Relaxed point defects in Bi4GeSe7 (P-3m1)

Each is one defect in a periodic cell, named by the atoms that it adds and removes. Nearby atoms may have rearranged, and its site needn't be the most stable one. Unless it was free, the lattice is the bulk crystal's, which may come from another functional.

One interstitial Br atom (Bi28BrGe7Se49, charge -1), relaxed in r2SCAN+rVV10:
85
Lattice="8.2271 7.1249 0 10.2839 -3.5624 0 2.0568 3.5624 -22.8264" pbc="T T T"
Se 10.274 1.14 -21.513
Se 12.414 4.735 -21.484
Se 10.265 8.242 -21.488
Se 14.369 8.315 -21.484
Se 16.464 4.648 -21.338
Se 8.124 4.748 -21.325
Se 4.185 4.784 -21.337
Bi 4.085 2.313 -19.506
Bi 8.241 2.251 -19.492
Bi 12.262 2.395 -19.5
Bi 10.347 5.908 -19.52
Bi 18.608 5.941 -19.483
Bi 14.385 5.951 -19.487
Bi 6.176 5.897 -19.239
Se 6.173 3.239 -17.963
Se 14.141 3.655 -17.964
Se 8.493 7.195 -17.968
Se 12.388 0.028 -17.89
Se 10.212 3.518 -17.898
Se 16.508 7.007 -17.888
Se 12.33 7.096 -17.899
Br 6.169 5.932 -16.319
Se 10.293 1.212 -14.751
Se 14.143 1.096 -14.664
Se 6.127 1.295 -14.744
Se 8.48 4.654 -14.669
Se 12.416 4.785 -14.745
Se 16.446 5.053 -14.671
Se 10.244 8.276 -14.746
Bi 6.167 5.964 -13.394
Bi 8.244 2.353 -13.151
Bi 4.038 2.362 -13.142
Bi 12.287 2.402 -13.129
Bi 10.359 5.922 -13.134
Bi 14.384 6.041 -13.137
Bi 18.544 5.992 -13.143
Se 6.159 3.636 -11.332
Se 14.467 3.559 -11.337
Se 8.173 7.096 -11.329
Se 8.253 0.003 -11.185
Se 12.339 0.039 -11.176
Se 10.246 3.562 -11.174
Se 12.345 7.15 -11.143
Bi 14.413 1.215 -9.36
Bi 16.462 4.747 -9.359
Bi 8.21 4.759 -9.354
Bi 2.044 1.189 -9.326
Bi 6.176 1.209 -9.334
Bi 10.279 1.195 -9.273
Bi 12.358 4.751 -9.333
Se 4.09 2.379 -7.783
Se 12.371 2.372 -7.751
Se 6.166 5.939 -7.756
Se 10.295 5.896 -7.779
Se 14.411 5.948 -7.776
Se 10.266 -1.223 -7.743
Se 8.21 2.396 -7.739
Se 4.106 0.017 -5.167
Se 8.231 0.021 -5.159
Se 12.341 0.022 -5.162
Se 6.165 3.585 -5.166
Se 10.289 3.584 -5.16
Se 14.391 3.589 -5.16
Se 8.237 7.125 -5.16
Bi 2.064 1.178 -3.597
Bi 6.164 1.203 -3.596
Bi 10.276 1.194 -3.583
Bi 14.382 1.185 -3.6
Bi 8.228 4.75 -3.583
Bi 12.331 4.746 -3.586
Bi 16.453 4.754 -3.586
Se 8.217 2.338 -1.66
Se 4.121 2.37 -1.67
Se 12.361 2.379 -1.672
Se 10.269 5.951 -1.673
Se 6.198 -1.194 -1.65
Se 10.259 -1.178 -1.643
Se 16.472 2.381 -1.645
Ge 8.238 -0.042 -0.173
Ge 10.299 3.543 -0.156
Ge 8.186 7.102 -0.156
Ge 14.411 3.578 -0.143
Ge 4.091 0.045 -0.034
Ge 12.389 -0.015 -0.041
Ge 6.122 3.497 -0.044

One interstitial Br atom (Bi28BrGe7Se49, charge +1), loosely relaxed in r2SCAN+rVV10:
85
Lattice="8.2271 7.1249 0 10.2839 -3.5624 0 2.0568 3.5624 -22.8264" pbc="T T T"
Se 14.355 8.458 -21.496
Se 8.275 4.69 -21.416
Se 12.417 4.71 -21.393
Se 10.364 8.225 -21.379
Se 16.454 4.626 -21.291
Se 4.173 4.681 -21.323
Se 10.621 1.251 -21.209
Bi 14.637 6.072 -19.685
Bi 4.201 2.454 -19.493
Bi 6.445 5.764 -19.52
Bi 8.332 2.293 -19.435
Bi 10.346 5.912 -19.397
Bi 18.675 5.912 -19.353
Bi 12.334 2.456 -19.273
Se 6.319 3.373 -17.88
Se 16.579 7.035 -17.884
Se 12.391 -0.024 -17.799
Se 10.19 3.489 -17.793
Se 8.32 7.027 -17.84
Se 12.131 7.131 -17.673
Se 13.402 5.036 -17.515
Br 14.903 2.742 -17.398
Se 6.078 1.122 -14.862
Se 10.227 1.147 -14.852
Se 8.141 4.717 -14.863
Se 16.376 4.714 -14.841
Se 10.201 8.252 -14.83
Se 14.272 1.065 -14.725
Se 12.187 4.663 -14.69
Bi 8.134 2.309 -13.324
Bi 6.079 5.865 -13.266
Bi 18.418 5.881 -13.292
Bi 4.021 2.264 -13.22
Bi 12.227 2.273 -13.154
Bi 10.142 5.882 -13.208
Bi 14.324 5.878 -13.249
Se 12.272 -0.11 -11.292
Se 8.151 -0.048 -11.338
Se 6.114 3.498 -11.337
Se 10.184 3.491 -11.299
Se 14.333 3.498 -11.319
Se 12.266 7.019 -11.292
Se 8.119 7.085 -11.301
Bi 1.987 1.102 -9.378
Bi 6.109 1.12 -9.41
Bi 10.219 1.113 -9.391
Bi 14.342 1.114 -9.402
Bi 8.152 4.694 -9.396
Bi 12.275 4.673 -9.386
Bi 16.387 4.702 -9.396
Se 10.217 -1.274 -7.814
Se 4.053 2.294 -7.829
Se 8.162 2.299 -7.835
Se 12.284 2.274 -7.823
Se 10.219 5.832 -7.809
Se 6.097 5.874 -7.823
Se 14.326 5.876 -7.817
Se 4.14 0.009 -5.176
Se 8.271 0.02 -5.157
Se 12.353 0.011 -5.177
Se 6.206 3.558 -5.183
Se 10.305 3.554 -5.171
Se 14.435 3.594 -5.175
Se 8.28 7.125 -5.169
Bi 10.323 1.181 -3.656
Bi 2.12 1.184 -3.613
Bi 6.204 1.22 -3.603
Bi 14.453 1.189 -3.615
Bi 8.275 4.745 -3.62
Bi 16.51 4.736 -3.61
Bi 12.399 4.773 -3.62
Se 4.174 2.428 -1.665
Se 10.301 5.928 -1.664
Se 6.216 -1.262 -1.628
Se 10.331 -1.213 -1.614
Se 8.222 2.361 -1.627
Se 12.491 2.381 -1.595
Se 16.469 2.376 -1.619
Ge 14.44 3.559 -0.294
Ge 6.306 3.482 -0.183
Ge 0.125 0.041 -0.07
Ge 4.173 -0.003 -0.119
Ge 8.51 -0.049 -0.094
Ge 12.458 0.101 -0.094
Ge 10.299 3.669 -0.05

One interstitial Br atom (Bi28BrGe7Se49, atomic moments summing to 0.7 μB), relaxed in r2SCAN+rVV10:
85
Lattice="8.2271 7.1249 0 10.2839 -3.5624 0 2.0568 3.5624 -22.8264" pbc="T T T"
Se 12.47 4.626 -21.497
Se 10.297 0.989 -21.436
Se 8.314 4.616 -21.393
Se 4.152 4.73 -21.402
Se 10.302 8.206 -21.407
Se 14.329 8.171 -21.423
Se 16.475 4.628 -21.349
Bi 8.235 2.132 -19.477
Bi 4.148 2.339 -19.462
Bi 12.248 2.263 -19.47
Bi 6.474 5.722 -19.542
Bi 10.46 5.822 -19.539
Bi 18.6 5.818 -19.431
Bi 14.386 5.874 -19.389
Se 8.512 6.925 -17.968
Se 6.276 3.346 -17.927
Se 10.157 3.392 -17.937
Se 12.347 7.158 -17.888
Se 12.371 -0.057 -17.842
Se 16.487 6.925 -17.824
Se 13.315 3.97 -17.608
Br 15.822 3.045 -17.051
Se 14.275 1.231 -14.769
Se 6.082 1.251 -14.828
Se 10.23 1.266 -14.835
Se 8.152 4.842 -14.837
Se 10.183 8.384 -14.819
Se 12.243 4.873 -14.715
Se 16.397 4.951 -14.656
Bi 4.016 2.428 -13.252
Bi 8.146 2.451 -13.301
Bi 10.241 -1.069 -13.178
Bi 12.24 2.444 -13.213
Bi 6.083 6.008 -13.23
Bi 10.168 6.019 -13.215
Bi 14.304 6.06 -13.137
Se 8.169 0.081 -11.284
Se 12.316 0.064 -11.26
Se 6.11 3.612 -11.334
Se 10.194 3.601 -11.304
Se 14.339 3.609 -11.301
Se 8.121 7.189 -11.287
Se 12.234 7.182 -11.26
Bi 6.103 1.229 -9.364
Bi 10.23 1.231 -9.355
Bi 14.352 1.225 -9.364
Bi 8.157 4.789 -9.38
Bi 12.267 4.787 -9.372
Bi 16.39 4.798 -9.36
Bi 1.983 1.228 -9.345
Se 10.213 -1.163 -7.784
Se 4.052 2.395 -7.793
Se 8.162 2.395 -7.804
Se 12.296 2.394 -7.798
Se 16.408 2.405 -7.794
Se 10.215 5.939 -7.803
Se 14.317 5.964 -7.802
Se 4.116 -0.036 -5.185
Se 8.247 -0.046 -5.173
Se 12.364 -0.032 -5.175
Se 6.197 3.532 -5.164
Se 10.291 3.533 -5.175
Se 14.41 3.524 -5.179
Se 8.243 7.077 -5.166
Bi 2.108 1.124 -3.625
Bi 6.202 1.127 -3.593
Bi 10.317 1.135 -3.612
Bi 14.43 1.135 -3.608
Bi 8.264 4.692 -3.611
Bi 12.371 4.694 -3.608
Bi 16.476 4.696 -3.618
Se 10.292 -1.249 -1.664
Se 4.166 2.287 -1.658
Se 8.215 2.258 -1.661
Se 12.365 2.328 -1.683
Se 10.329 5.895 -1.655
Se 6.198 -1.262 -1.637
Se 16.476 2.302 -1.634
Ge 4.147 -0.069 -0.157
Ge 8.372 -0.095 -0.227
Ge 12.417 -0.085 -0.068
Ge 10.417 3.45 -0.127
Ge 14.496 3.435 -0.116
Ge 6.217 3.485 -0.106
Ge 8.324 7.035 -0.096
